Relaxed structures from a DFT study of these cases:
- tetrakis(dimethylamido)hafnium adsorbed on a full inhibitor layer of diethyl sulfide (bound by Et2S → C2H5S* + C2H5*; 2.5 per nm²) on bare Ru(0001)
- the reaction Hf(NMe2)4 → C8H23HfN4* + H* (by C-H scission; Hf(NMe2)4 = tetrakis(dimethylamido)hafnium) at a full inhibitor layer of diethyl sulfide (bound by Et2S → C2H5S* + C2H5*; 2.5 per nm²) on bare Ru(0001)
- the reaction Hf(NMe2)4 → Hf(NMe2)3* + NMe2* (Hf(NMe2)4 = tetrakis(dimethylamido)hafnium) at a full inhibitor layer of diethyl sulfide (bound by Et2S → C2H5S* + C2H5*; 2.5 per nm²) on bare Ru(0001)
- the reaction [C2H5S]* + Hf(NMe2)4 → NMe2* + [C2H5S]Hf(NMe2)3 (Hf(NMe2)4 = tetrakis(dimethylamido)hafnium) at a full inhibitor layer of diethyl sulfide (bound by Et2S → C2H5S* + C2H5*; 2.5 per nm²) on bare Ru(0001)
- tetrakis(dimethylamido)hafnium adsorbed on a full inhibitor layer of diethyl sulfide (bound by Et2S → C2H5S* + C2H5*; 2.5 per nm²), less one molecule per cell, on bare Ru(0001)
- the reaction Hf(NMe2)4 → Hf(NMe2)3* + NMe2* (Hf(NMe2)4 = tetrakis(dimethylamido)hafnium) at a full inhibitor layer of diethyl sulfide (bound by Et2S → C2H5S* + C2H5*; 2.5 per nm²), less one molecule per cell, on bare Ru(0001)
- the reaction Hf(NMe2)4 → C8H23HfN4* + H* (by C-H scission; Hf(NMe2)4 = tetrakis(dimethylamido)hafnium) at a full inhibitor layer of diethyl sulfide (bound by Et2S → C2H5S* + C2H5*; 2.5 per nm²), less one molecule per cell, on bare Ru(0001)
- the reaction [C2H5S]* + Hf(NMe2)4 → NMe2* + [C2H5S]Hf(NMe2)3 (Hf(NMe2)4 = tetrakis(dimethylamido)hafnium) at a full inhibitor layer of diethyl sulfide (bound by Et2S → C2H5S* + C2H5*; 2.5 per nm²), less one molecule per cell, on bare Ru(0001)

They can include metastable forms and reference structures, such as a clean host or a free molecule. Learned potentials proposed many of the starting structures, and made any amorphous part.

A molecule (C8H23HfN3S), relaxed in r2SCAN+rVV10:
36
C8H23HfN3S
C 0.281 -0.43 -3.81
C -0.444 0.688 -3.084
S 0.634 1.547 -1.866
H -0.378 -0.908 -4.542
H 0.626 -1.189 -3.106
H 1.155 -0.043 -4.334
H -0.776 1.455 -3.786
H -1.342 0.315 -2.584
Hf 0.164 0.324 0.218
C 1.474 1.777 2.725
N 1.544 0.995 1.513
C 2.904 0.651 1.14
H 2.032 2.718 2.628
H 0.436 2.017 2.961
H 1.898 1.231 3.579
H 2.918 0.08 0.202
H 3.396 0.038 1.909
H 3.518 1.546 0.975
C -2.792 -0.027 1.282
N -1.676 0.807 0.894
C -1.994 2.221 0.977
H -2.521 -1.082 1.225
H -3.667 0.138 0.635
H -3.109 0.182 2.313
H -1.139 2.831 0.665
H -2.835 2.488 0.322
H -2.261 2.515 2.002
C -0.764 -2.329 -0.773
N 0.263 -1.687 0.025
C 1.21 -2.642 0.558
H -1.467 -1.59 -1.176
H -0.342 -2.878 -1.626
H -1.351 -3.044 -0.178
H 1.96 -2.137 1.169
H 0.712 -3.391 1.19
H 1.732 -3.186 -0.242

A slab (C20H54HfN4Ru100S3), relaxed in r2SCAN+rVV10 with the first 50 atoms held:
182
Lattice="13.485 0 0 -6.7425 11.6784 0 0 0 27.5" pbc="T T F"
Ru 0 1.557 6
Ru 2.697 1.557 6
Ru 5.394 1.557 6
Ru 8.091 1.557 6
Ru 10.788 1.557 6
Ru -1.349 3.893 6
Ru 1.348 3.893 6
Ru 4.045 3.893 6
Ru 6.742 3.893 6
Ru 9.439 3.893 6
Ru -2.697 6.229 6
Ru 0 6.229 6
Ru 2.697 6.229 6
Ru 5.394 6.229 6
Ru 8.091 6.229 6
Ru -4.046 8.564 6
Ru -1.349 8.564 6
Ru 1.348 8.564 6
Ru 4.045 8.564 6
Ru 6.742 8.564 6
Ru -5.394 10.9 6
Ru -2.697 10.9 6
Ru 0 10.9 6
Ru 2.697 10.9 6
Ru 5.394 10.9 6
Ru 1.348 0.779 8.126
Ru 4.045 0.779 8.126
Ru 6.742 0.779 8.126
Ru 9.439 0.779 8.126
Ru 12.136 0.779 8.126
Ru 0 3.114 8.126
Ru 2.697 3.114 8.126
Ru 5.394 3.114 8.126
Ru 8.091 3.114 8.126
Ru 10.788 3.114 8.126
Ru -1.349 5.45 8.126
Ru 1.348 5.45 8.126
Ru 4.045 5.45 8.126
Ru 6.742 5.45 8.126
Ru 9.439 5.45 8.126
Ru -2.697 7.786 8.126
Ru 0 7.786 8.126
Ru 2.697 7.786 8.126
Ru 5.394 7.786 8.126
Ru 8.091 7.786 8.126
Ru -4.046 10.121 8.126
Ru -1.349 10.121 8.126
Ru 1.348 10.121 8.126
Ru 4.045 10.121 8.126
Ru 6.742 10.121 8.126
Ru 0.002 1.559 10.238
Ru 5.395 1.576 10.241
Ru 8.098 1.567 10.245
Ru 10.783 1.561 10.247
Ru 0.003 6.233 10.245
Ru 5.394 6.229 10.243
Ru -4.04 8.565 10.238
Ru -1.348 8.554 10.238
Ru 4.046 8.563 10.229
Ru -2.697 10.889 10.248
Ru 2.694 10.911 10.243
Ru 2.693 1.559 10.263
Ru -1.352 3.894 10.263
Ru 1.344 3.9 10.259
Ru 4.057 3.883 10.257
Ru 6.739 3.889 10.251
Ru 9.435 3.892 10.255
Ru -2.699 6.231 10.258
Ru 2.689 6.23 10.27
Ru 8.088 6.23 10.254
Ru 1.335 8.559 10.27
Ru 6.743 8.55 10.265
Ru -5.384 10.907 10.258
Ru -0.006 10.895 10.251
Ru 5.382 10.907 10.253
Ru 1.371 0.77 12.347
Ru 4.044 0.76 12.294
Ru 6.735 0.778 12.286
Ru 12.106 0.767 12.324
Ru 2.694 3.149 12.288
Ru 8.094 3.133 12.295
Ru 10.741 3.139 12.288
Ru 0 3.158 12.337
Ru -1.351 5.449 12.323
Ru 4.018 5.42 12.302
Ru 9.433 5.407 12.289
Ru 1.332 5.456 12.302
Ru 6.769 5.458 12.284
Ru -2.661 7.782 12.338
Ru -0.002 7.797 12.311
Ru 2.636 7.755 12.35
Ru 5.422 7.76 12.34
Ru -4.05 10.145 12.332
Ru 1.329 10.111 12.282
Ru 4.04 10.14 12.312
Ru 6.741 10.122 12.27
Ru -1.298 10.196 12.342
Ru 9.439 0.781 12.361
Ru 5.37 3.162 12.362
Ru 8.057 7.756 12.35
S -0.018 1.583 14.006
S -4.05 8.58 14.008
S 4.027 8.564 13.984
C -1.219 11.559 14.064
H 6.326 0.695 14.18
H 4.576 0.471 14.265
H -1.603 5.556 14.353
C 9.423 0.598 14.508
C 5.031 3.373 14.477
H 3.902 5.269 14.497
H 4.19 2.721 14.743
H 10.409 0.214 14.794
H 1.954 11.493 14.769
H 5.629 5.438 14.898
H 8.153 2.311 14.959
H 5.923 2.949 14.953
C 4.766 4.774 15.004
H 9.302 5.466 14.994
H 9.873 2.649 15.074
H -0.503 7.701 15.082
H -0.243 4.754 15.204
C 9.115 1.879 15.266
H -1.704 9.834 15.302
H 0.002 10.227 15.259
C -0.998 10.663 15.289
C -1.25 5.165 15.359
H 7.782 6.257 15.412
H 7.922 4.498 15.532
H 1.675 3.332 15.649
H -1.936 4.338 15.593
H -5.484 10.553 15.57
C 8.462 5.439 15.7
H 2.341 1.702 15.768
C 0.191 1.775 15.832
C 4.164 8.645 15.819
H 6.314 8.69 15.785
C -4.179 8.862 15.839
H 5.556 10.286 15.785
H -3.795 10.983 15.792
C 1.552 2.361 16.137
H 4.472 4.771 16.066
H 0.69 6.851 16.067
C -0.338 7.247 16.077
C -4.576 10.294 16.118
H -0.632 2.413 16.16
H 4.067 7.616 16.171
H 8.574 8.136 16.198
H 3.304 9.228 16.154
C 5.487 9.275 16.196
H -1.104 11.228 16.225
H 0.059 0.778 16.259
N -1.306 6.209 16.334
H -3.204 8.598 16.256
H 9.073 1.72 16.355
H -0.409 8.034 16.831
N 8.929 5.561 17.06
H 1.68 2.492 17.214
H -4.751 10.44 17.189
H 5.596 9.328 17.283
Hf -2.682 5.811 17.781
H 7.101 6.265 17.869
H 7.322 4.506 17.954
C 7.849 5.47 18.022
H -0.008 4.575 18.548
H -0.349 2.84 18.592
H 10.84 2.061 18.661
N -2.049 4.09 18.697
H -4.526 8.205 18.699
H 9.533 3.225 18.909
C -0.661 3.817 18.994
H 8.226 5.571 19.048
C 10.579 3.015 19.147
N -2.633 7.383 19.074
H -3.293 9.39 19.161
C -3.657 8.366 19.342
H -0.723 6.791 19.73
H -1.011 8.534 19.799
C -1.483 7.551 19.939
H -0.462 3.794 20.078
H 10.654 2.856 20.234
H -3.999 8.326 20.388
H -1.751 7.462 21.003

A slab (C20H54HfN4Ru100S3), relaxed in r2SCAN+rVV10 with the first 50 atoms held:
182
Lattice="13.485 0 0 -6.7425 11.6784 0 0 0 27.5" pbc="T T F"
Ru 0 1.557 6
Ru 2.697 1.557 6
Ru 5.394 1.557 6
Ru 8.091 1.557 6
Ru 10.788 1.557 6
Ru -1.349 3.893 6
Ru 1.348 3.893 6
Ru 4.045 3.893 6
Ru 6.742 3.893 6
Ru 9.439 3.893 6
Ru -2.697 6.229 6
Ru 0 6.229 6
Ru 2.697 6.229 6
Ru 5.394 6.229 6
Ru 8.091 6.229 6
Ru -4.046 8.564 6
Ru -1.349 8.564 6
Ru 1.348 8.564 6
Ru 4.045 8.564 6
Ru 6.742 8.564 6
Ru -5.394 10.9 6
Ru -2.697 10.9 6
Ru 0 10.9 6
Ru 2.697 10.9 6
Ru 5.394 10.9 6
Ru 1.348 0.779 8.126
Ru 4.045 0.779 8.126
Ru 6.742 0.779 8.126
Ru 9.439 0.779 8.126
Ru 12.136 0.779 8.126
Ru 0 3.114 8.126
Ru 2.697 3.114 8.126
Ru 5.394 3.114 8.126
Ru 8.091 3.114 8.126
Ru 10.788 3.114 8.126
Ru -1.349 5.45 8.126
Ru 1.348 5.45 8.126
Ru 4.045 5.45 8.126
Ru 6.742 5.45 8.126
Ru 9.439 5.45 8.126
Ru -2.697 7.786 8.126
Ru 0 7.786 8.126
Ru 2.697 7.786 8.126
Ru 5.394 7.786 8.126
Ru 8.091 7.786 8.126
Ru -4.046 10.121 8.126
Ru -1.349 10.121 8.126
Ru 1.348 10.121 8.126
Ru 4.045 10.121 8.126
Ru 6.742 10.121 8.126
Ru 0.001 1.557 10.235
Ru 8.102 1.563 10.247
Ru 10.784 1.559 10.246
Ru 4.049 3.908 10.23
Ru -0.001 6.233 10.248
Ru 2.693 6.23 10.245
Ru 5.39 6.23 10.239
Ru 8.089 6.227 10.244
Ru -4.038 8.565 10.239
Ru -1.348 8.556 10.239
Ru 4.046 8.562 10.229
Ru -2.695 10.891 10.248
Ru 2.697 10.911 10.244
Ru 5.384 10.906 10.249
Ru 2.691 1.557 10.273
Ru 5.395 1.57 10.252
Ru -1.351 3.894 10.265
Ru 1.343 3.899 10.26
Ru 6.746 3.889 10.264
Ru 9.436 3.89 10.255
Ru -2.7 6.23 10.259
Ru 1.337 8.558 10.267
Ru 6.741 8.551 10.265
Ru -5.383 10.909 10.26
Ru -0.005 10.899 10.251
Ru 4.047 0.744 12.301
Ru 1.366 0.768 12.346
Ru 6.738 0.775 12.291
Ru 12.107 0.764 12.324
Ru 8.096 3.132 12.297
Ru 10.747 3.14 12.285
Ru 0.002 3.157 12.335
Ru 2.718 3.153 12.308
Ru 5.401 3.154 12.32
Ru -1.349 5.447 12.324
Ru 4.044 5.385 12.338
Ru 9.43 5.405 12.29
Ru 1.311 5.478 12.295
Ru 6.776 5.46 12.284
Ru 2.647 7.745 12.345
Ru 5.417 7.747 12.347
Ru -2.659 7.778 12.336
Ru 0.003 7.793 12.308
Ru 8.06 7.756 12.34
Ru -4.052 10.141 12.334
Ru 1.335 10.103 12.28
Ru 4.043 10.134 12.31
Ru 6.74 10.119 12.269
Ru -1.296 10.196 12.343
Ru 9.436 0.777 12.363
S -0.029 1.579 14.007
C 4.065 4.052 14.047
S -4.061 8.567 14.004
S 4.014 8.572 13.988
C -1.245 11.551 14.069
H 6.308 0.674 14.197
H 3.186 3.325 14.195
H 4.973 3.351 14.201
H 4.551 0.482 14.256
H -1.685 5.503 14.385
C 9.362 0.588 14.508
H 10.333 0.176 14.803
H 1.868 11.504 14.76
H 8.128 2.328 14.952
H 9.029 5.421 14.961
H 9.855 2.628 15.077
H -0.765 7.677 15.181
C 9.079 1.876 15.264
H -0.358 4.742 15.307
C 4.05 4.919 15.313
H 3.154 5.544 15.322
H 4.92 5.578 15.328
H -1.805 9.847 15.301
H -0.085 10.182 15.281
C -1.071 10.651 15.299
C -1.389 5.112 15.404
H 7.513 6.215 15.394
H 7.641 4.451 15.47
H -5.571 10.51 15.513
H -2.054 4.256 15.586
C 8.188 5.385 15.666
H 5.446 10.407 15.688
C 0.079 1.703 15.848
C -4.279 8.82 15.83
C 3.992 8.831 15.814
H -3.899 10.944 15.839
H 2.233 1.764 15.866
H 1.465 3.356 15.875
H 3.119 9.462 15.996
H 8.456 8.088 16.134
H 6.132 8.821 16.061
C -4.695 10.247 16.109
H -0.027 0.684 16.223
H -0.79 2.288 16.157
H 4.06 4.307 16.225
H 0.427 6.886 16.216
C -0.62 7.228 16.18
H -1.17 11.217 16.234
C 1.39 2.336 16.26
H 3.834 7.85 16.266
H -3.326 8.55 16.294
C 5.285 9.484 16.251
H 9.027 1.718 16.352
N -1.543 6.138 16.39
H -0.763 8.004 16.935
N 8.657 5.468 17.027
H -4.932 10.374 17.17
H 1.47 2.371 17.35
H 5.256 9.725 17.318
Hf -2.962 5.692 17.781
H 7.059 4.382 17.899
H 6.835 6.143 17.874
C 7.585 5.344 17.993
H -0.301 4.459 18.549
H -0.63 2.721 18.608
H 8.65 8.067 18.622
H 10.563 1.931 18.718
N 11.147 3.963 18.688
H 9.246 3.095 18.908
C -0.95 3.701 18.998
H 7.971 5.413 19.019
N -2.97 7.238 19.106
C 10.29 2.9 19.167
H -3.641 9.24 19.202
C -4.015 8.212 19.329
H -1.099 6.65 19.867
C -1.878 7.398 20.044
H -1.409 8.39 19.952
H -0.759 3.69 20.083
H 10.351 2.781 20.26
H -4.431 8.143 20.346
H -2.211 7.287 21.087

A slab (C12H30Ru100S3), relaxed in r2SCAN+rVV10 with the first 50 atoms held:
145
Lattice="13.485 0 0 -6.7425 11.6784 0 0 0 25" pbc="T T F"
Ru 0 1.557 6
Ru 2.697 1.557 6
Ru 5.394 1.557 6
Ru 8.091 1.557 6
Ru 10.788 1.557 6
Ru -1.349 3.893 6
Ru 1.348 3.893 6
Ru 4.045 3.893 6
Ru 6.742 3.893 6
Ru 9.439 3.893 6
Ru -2.697 6.229 6
Ru 0 6.229 6
Ru 2.697 6.229 6
Ru 5.394 6.229 6
Ru 8.091 6.229 6
Ru -4.046 8.564 6
Ru -1.349 8.564 6
Ru 1.348 8.564 6
Ru 4.045 8.564 6
Ru 6.742 8.564 6
Ru -5.394 10.9 6
Ru -2.697 10.9 6
Ru 0 10.9 6
Ru 2.697 10.9 6
Ru 5.394 10.9 6
Ru 1.348 0.779 8.126
Ru 4.045 0.779 8.126
Ru 6.742 0.779 8.126
Ru 9.439 0.779 8.126
Ru 12.136 0.779 8.126
Ru 0 3.114 8.126
Ru 2.697 3.114 8.126
Ru 5.394 3.114 8.126
Ru 8.091 3.114 8.126
Ru 10.788 3.114 8.126
Ru -1.349 5.45 8.126
Ru 1.348 5.45 8.126
Ru 4.045 5.45 8.126
Ru 6.742 5.45 8.126
Ru 9.439 5.45 8.126
Ru -2.697 7.786 8.126
Ru 0 7.786 8.126
Ru 2.697 7.786 8.126
Ru 5.394 7.786 8.126
Ru 8.091 7.786 8.126
Ru -4.046 10.121 8.126
Ru -1.349 10.121 8.126
Ru 1.348 10.121 8.126
Ru 4.045 10.121 8.126
Ru 6.742 10.121 8.126
Ru 0.001 1.558 10.235
Ru 8.103 1.564 10.249
Ru 10.784 1.558 10.244
Ru 4.049 3.909 10.231
Ru -0.003 6.233 10.244
Ru 2.696 6.23 10.245
Ru 5.391 6.23 10.238
Ru 8.091 6.227 10.243
Ru -4.04 8.565 10.236
Ru -1.349 8.556 10.24
Ru 4.045 8.562 10.229
Ru -2.694 10.89 10.247
Ru -0.004 10.899 10.249
Ru 2.697 10.913 10.241
Ru 5.385 10.906 10.247
Ru 2.692 1.558 10.273
Ru 5.396 1.57 10.252
Ru -1.35 3.899 10.264
Ru 1.344 3.897 10.263
Ru 6.748 3.889 10.268
Ru 9.434 3.892 10.261
Ru -2.698 6.23 10.257
Ru 1.339 8.56 10.263
Ru 6.743 8.552 10.265
Ru -5.382 10.91 10.26
Ru 4.047 0.743 12.3
Ru 1.371 0.768 12.347
Ru 6.74 0.773 12.291
Ru 12.105 0.762 12.323
Ru 8.094 3.137 12.301
Ru -0.006 3.169 12.343
Ru 2.721 3.152 12.31
Ru 5.4 3.154 12.321
Ru 10.761 3.158 12.287
Ru 4.047 5.387 12.335
Ru 9.441 5.407 12.296
Ru -1.342 5.453 12.309
Ru 1.3 5.48 12.296
Ru 6.784 5.463 12.288
Ru 2.647 7.748 12.34
Ru 5.415 7.749 12.346
Ru 8.056 7.75 12.343
Ru -2.649 7.765 12.345
Ru -0.001 7.783 12.306
Ru -4.052 10.148 12.335
Ru 1.337 10.106 12.279
Ru 4.043 10.14 12.31
Ru 6.741 10.12 12.269
Ru -1.295 10.197 12.337
Ru 9.437 0.783 12.36
S -0.033 1.579 13.997
C 4.064 4.051 14.043
S -4.065 8.562 13.99
S 4.008 8.577 13.983
C -1.233 11.522 14.08
H 6.313 0.649 14.209
H 3.181 3.329 14.196
H 4.968 3.348 14.202
H 4.56 0.438 14.276
C 9.356 0.662 14.505
H 10.308 0.211 14.807
H 1.827 11.623 14.777
H 8.215 2.481 14.913
H 9.957 2.688 15.036
C 9.142 1.981 15.232
C 4.054 4.93 15.301
H 3.164 5.563 15.304
H 4.931 5.579 15.309
H -1.757 9.775 15.274
H -0.044 10.14 15.251
C -1.037 10.593 15.286
H -5.575 10.457 15.577
H 5.425 10.426 15.704
C 0.002 1.755 15.832
H 1.33 3.452 15.848
C -4.3 8.738 15.821
C 3.989 8.832 15.808
H -3.898 10.858 15.916
H 2.152 1.887 15.959
H 6.132 8.836 16.005
H 3.116 9.46 15.996
H -0.898 2.321 16.078
H 8.419 8.006 16.079
H -0.087 0.744 16.235
H 4.057 4.326 16.217
C 5.284 9.483 16.237
C -4.7 10.159 16.157
H -1.137 11.138 16.234
H 9.074 1.844 16.322
C 1.27 2.449 16.277
H 3.835 7.849 16.256
H -3.356 8.44 16.279
H -4.935 10.244 17.222
H 5.277 9.683 17.312
H 1.289 2.536 17.367

A slab (C20H54HfN4Ru100S3), relaxed in r2SCAN+rVV10 with the first 50 atoms held:
182
Lattice="13.485 0 0 -6.7425 11.6784 0 0 0 27.5" pbc="T T F"
Ru 0 1.557 6
Ru 2.697 1.557 6
Ru 5.394 1.557 6
Ru 8.091 1.557 6
Ru 10.788 1.557 6
Ru -1.349 3.893 6
Ru 1.348 3.893 6
Ru 4.045 3.893 6
Ru 6.742 3.893 6
Ru 9.439 3.893 6
Ru -2.697 6.229 6
Ru 0 6.229 6
Ru 2.697 6.229 6
Ru 5.394 6.229 6
Ru 8.091 6.229 6
Ru -4.046 8.564 6
Ru -1.349 8.564 6
Ru 1.348 8.564 6
Ru 4.045 8.564 6
Ru 6.742 8.564 6
Ru -5.394 10.9 6
Ru -2.697 10.9 6
Ru 0 10.9 6
Ru 2.697 10.9 6
Ru 5.394 10.9 6
Ru 1.348 0.779 8.126
Ru 4.045 0.779 8.126
Ru 6.742 0.779 8.126
Ru 9.439 0.779 8.126
Ru 12.136 0.779 8.126
Ru 0 3.114 8.126
Ru 2.697 3.114 8.126
Ru 5.394 3.114 8.126
Ru 8.091 3.114 8.126
Ru 10.788 3.114 8.126
Ru -1.349 5.45 8.126
Ru 1.348 5.45 8.126
Ru 4.045 5.45 8.126
Ru 6.742 5.45 8.126
Ru 9.439 5.45 8.126
Ru -2.697 7.786 8.126
Ru 0 7.786 8.126
Ru 2.697 7.786 8.126
Ru 5.394 7.786 8.126
Ru 8.091 7.786 8.126
Ru -4.046 10.121 8.126
Ru -1.349 10.121 8.126
Ru 1.348 10.121 8.126
Ru 4.045 10.121 8.126
Ru 6.742 10.121 8.126
Ru 0.004 1.548 10.234
Ru 2.698 1.545 10.241
Ru 8.097 1.557 10.227
Ru 10.782 1.571 10.231
Ru 1.34 3.885 10.232
Ru 4.031 3.912 10.245
Ru -0.015 6.233 10.234
Ru 2.708 6.239 10.243
Ru 8.086 6.222 10.248
Ru 6.736 8.541 10.25
Ru -4.042 8.558 10.237
Ru 4.049 8.565 10.233
Ru -2.701 10.892 10.246
Ru 2.694 10.922 10.239
Ru 5.382 10.91 10.235
Ru 5.403 1.553 10.257
Ru -1.342 3.905 10.283
Ru 6.747 3.885 10.254
Ru 9.435 3.883 10.256
Ru -2.683 6.217 10.301
Ru 5.383 6.207 10.258
Ru -1.35 8.552 10.264
Ru 1.342 8.566 10.282
Ru -5.378 10.893 10.255
Ru 0.01 10.909 10.258
Ru 1.379 0.745 12.319
Ru 9.407 0.748 12.34
Ru 4.062 0.769 12.295
Ru 6.654 0.779 12.333
Ru 12.105 0.756 12.301
Ru 0.02 3.111 12.345
Ru 2.683 3.125 12.26
Ru 10.757 3.118 12.292
Ru 5.375 3.157 12.273
Ru 9.428 5.413 12.299
Ru 1.354 5.452 12.255
Ru 6.738 5.473 12.28
Ru -2.683 7.773 12.343
Ru 0.005 7.78 12.306
Ru 2.664 7.77 12.314
Ru 5.375 7.774 12.32
Ru 8.056 7.761 12.323
Ru -4.046 10.132 12.333
Ru -1.303 10.095 12.287
Ru 1.367 10.128 12.306
Ru 4.058 10.115 12.295
Ru 6.731 10.109 12.25
Ru 8.087 3.132 12.359
Ru 3.963 5.419 12.443
Ru -1.267 5.432 12.458
S 0.007 1.413 14.001
S -4.117 8.546 14.031
C 5.489 0.573 14.188
H 4.358 0.782 14.206
H 5.28 3.578 14.232
S 4.315 8.765 14.158
C 8.927 0.131 14.333
H 3.599 2.86 14.386
H 1.843 10.743 14.38
C 8.178 3.375 14.494
H -1.457 10.074 14.542
H 10.867 3.967 14.635
H 9.151 5.338 14.552
H 8.071 0.722 14.662
H 5.866 1.442 14.739
N 3.698 4.969 14.655
N -0.948 5.299 14.707
H 0.756 8.479 14.712
H 9.04 2.794 14.83
C 4.272 3.648 14.76
H 7.407 5.404 14.772
H 7.296 2.894 14.931
H -1.133 7.402 14.879
C 8.292 4.796 15.002
Hf 1.363 5.319 14.959
H 6.167 9.993 15.034
C -1.077 10.995 15.028
H 4.177 11.364 15.077
H -1.106 3.244 15.192
C -1.703 4.149 15.226
H -2.619 6.511 15.155
C 10.055 0.291 15.346
H 5.514 5.909 15.25
C -1.54 6.492 15.32
H 6.35 8.251 15.271
H -0.03 10.825 15.267
H 10.392 1.331 15.389
C 5.671 9.091 15.402
H -5.469 10.85 15.419
C 4.466 5.828 15.565
H 4.035 6.823 15.588
H 2.265 0.57 15.753
C 0.144 0.971 15.797
H 4.548 3.387 15.792
C 1.074 8.38 15.757
C -4.385 8.31 15.858
H 1.898 9.094 15.907
C 1.336 0.072 16.032
H 9.061 7.228 15.995
H -1.629 11.067 15.972
H 12.682 0.495 16.058
H 8.456 4.848 16.091
N 1.491 7.032 16.063
H 8.108 8.715 16.053
H 0.229 1.924 16.317
H -2.027 4.32 16.261
H 9.723 0.008 16.356
H 2.864 2.52 16.414
H -1.359 6.516 16.407
H 0.239 8.694 16.405
H -2.333 8.643 16.479
N 1.371 4.001 16.575
H 4.445 5.41 16.584
H -3.379 10.056 16.611
C -3.341 8.974 16.724
C 5.202 9.228 16.834
H 4.412 9.973 16.935
H -5.351 11.466 17.088
C 2.305 3.065 17.166
H 4.829 8.278 17.218
H -0.234 5.186 17.296
C 1.975 7.013 17.434
H 6.04 9.536 17.468
C 0.384 4.338 17.593
H 2.763 7.765 17.571
H 2.386 6.041 17.705
H 1.78 2.32 17.781
H -0.288 3.491 17.803
H 3.023 3.568 17.837
H -3.532 8.736 17.775
H 1.172 7.261 18.145
H 0.869 4.607 18.542

A slab (C12H30Ru100S3), relaxed in r2SCAN+rVV10 with the first 50 atoms held:
145
Lattice="13.485 0 0 -6.7425 11.6784 0 0 0 25" pbc="T T F"
Ru 0 1.557 6
Ru 2.697 1.557 6
Ru 5.394 1.557 6
Ru 8.091 1.557 6
Ru 10.788 1.557 6
Ru -1.349 3.893 6
Ru 1.348 3.893 6
Ru 4.045 3.893 6
Ru 6.742 3.893 6
Ru 9.439 3.893 6
Ru -2.697 6.229 6
Ru 0 6.229 6
Ru 2.697 6.229 6
Ru 5.394 6.229 6
Ru 8.091 6.229 6
Ru -4.046 8.564 6
Ru -1.349 8.564 6
Ru 1.348 8.564 6
Ru 4.045 8.564 6
Ru 6.742 8.564 6
Ru -5.394 10.9 6
Ru -2.697 10.9 6
Ru 0 10.9 6
Ru 2.697 10.9 6
Ru 5.394 10.9 6
Ru 1.348 0.779 8.126
Ru 4.045 0.779 8.126
Ru 6.742 0.779 8.126
Ru 9.439 0.779 8.126
Ru 12.136 0.779 8.126
Ru 0 3.114 8.126
Ru 2.697 3.114 8.126
Ru 5.394 3.114 8.126
Ru 8.091 3.114 8.126
Ru 10.788 3.114 8.126
Ru -1.349 5.45 8.126
Ru 1.348 5.45 8.126
Ru 4.045 5.45 8.126
Ru 6.742 5.45 8.126
Ru 9.439 5.45 8.126
Ru -2.697 7.786 8.126
Ru 0 7.786 8.126
Ru 2.697 7.786 8.126
Ru 5.394 7.786 8.126
Ru 8.091 7.786 8.126
Ru -4.046 10.121 8.126
Ru -1.349 10.121 8.126
Ru 1.348 10.121 8.126
Ru 4.045 10.121 8.126
Ru 6.742 10.121 8.126
Ru -0.002 1.56 10.231
Ru 5.399 1.574 10.245
Ru 4.051 3.91 10.231
Ru -0.002 6.234 10.246
Ru 2.696 6.234 10.243
Ru 5.394 6.231 10.242
Ru 8.091 6.226 10.236
Ru -4.039 8.568 10.235
Ru -1.347 8.558 10.241
Ru 4.045 8.568 10.23
Ru -2.697 10.891 10.243
Ru 2.699 10.902 10.231
Ru 10.78 1.549 10.258
Ru 2.693 1.561 10.26
Ru 8.11 1.555 10.258
Ru -1.346 3.902 10.272
Ru 1.345 3.9 10.265
Ru 6.746 3.892 10.271
Ru 9.434 3.903 10.259
Ru -2.696 6.23 10.26
Ru 1.342 8.563 10.257
Ru 6.741 8.556 10.262
Ru -5.382 10.908 10.258
Ru 0.001 10.897 10.258
Ru 5.376 10.907 10.256
Ru 4.045 0.746 12.291
Ru 1.369 0.774 12.327
Ru 6.724 0.754 12.289
Ru 12.114 0.759 12.332
Ru 8.109 3.103 12.334
Ru 0.008 3.174 12.345
Ru 2.723 3.155 12.307
Ru 5.39 3.157 12.313
Ru 10.781 3.168 12.291
Ru 4.046 5.392 12.335
Ru 9.438 5.437 12.294
Ru -1.332 5.472 12.311
Ru 1.306 5.49 12.296
Ru 6.783 5.479 12.289
Ru -2.651 7.768 12.345
Ru 0.008 7.798 12.305
Ru 2.656 7.759 12.344
Ru 5.424 7.751 12.34
Ru 8.066 7.752 12.335
Ru 1.336 10.12 12.286
Ru 6.739 10.125 12.268
Ru -4.058 10.15 12.338
Ru -1.301 10.193 12.333
Ru 4.033 10.178 12.339
Ru 9.424 0.843 12.378
S 0.009 1.556 13.996
C 4.051 4.058 14.042
S -4.077 8.564 13.997
S 4.034 8.583 13.981
C -1.308 11.548 14.062
H 4.485 0.487 14.225
H 6.245 0.658 14.216
C 9 1.93 14.223
H 8.205 2.763 14.241
H 3.17 3.33 14.188
H 4.957 3.36 14.202
H 10.803 3.192 14.533
H 8.466 1.143 14.769
C 10.171 2.441 15.051
H -1.895 9.805 15.238
H 10.829 1.614 15.321
C 4.024 4.931 15.305
H 3.122 5.547 15.307
H 4.89 5.596 15.319
H -0.191 10.204 15.332
C -1.191 10.635 15.291
H 6.864 8.26 15.488
H 7.345 9.956 15.518
H 2.39 10.348 15.602
H 2.162 0.551 15.719
H 1.678 8.736 15.75
C 0.192 1.417 15.832
C -4.513 8.569 15.794
C 3.827 8.764 15.805
H 2.156 2.301 15.956
H 9.829 2.944 15.965
C 7.527 8.978 15.974
H 13.144 0.502 16.101
H -4.317 7.552 16.139
C 2.481 9.383 16.107
H 4.663 9.386 16.129
C 1.652 1.372 16.228
H 4.035 4.324 16.219
H 3.935 7.762 16.225
H -1.37 11.191 16.22
H -0.335 2.275 16.251
H -3.816 9.255 16.278
H 7.28 9.036 17.039
H 2.361 9.534 17.183
H 1.745 1.234 17.309
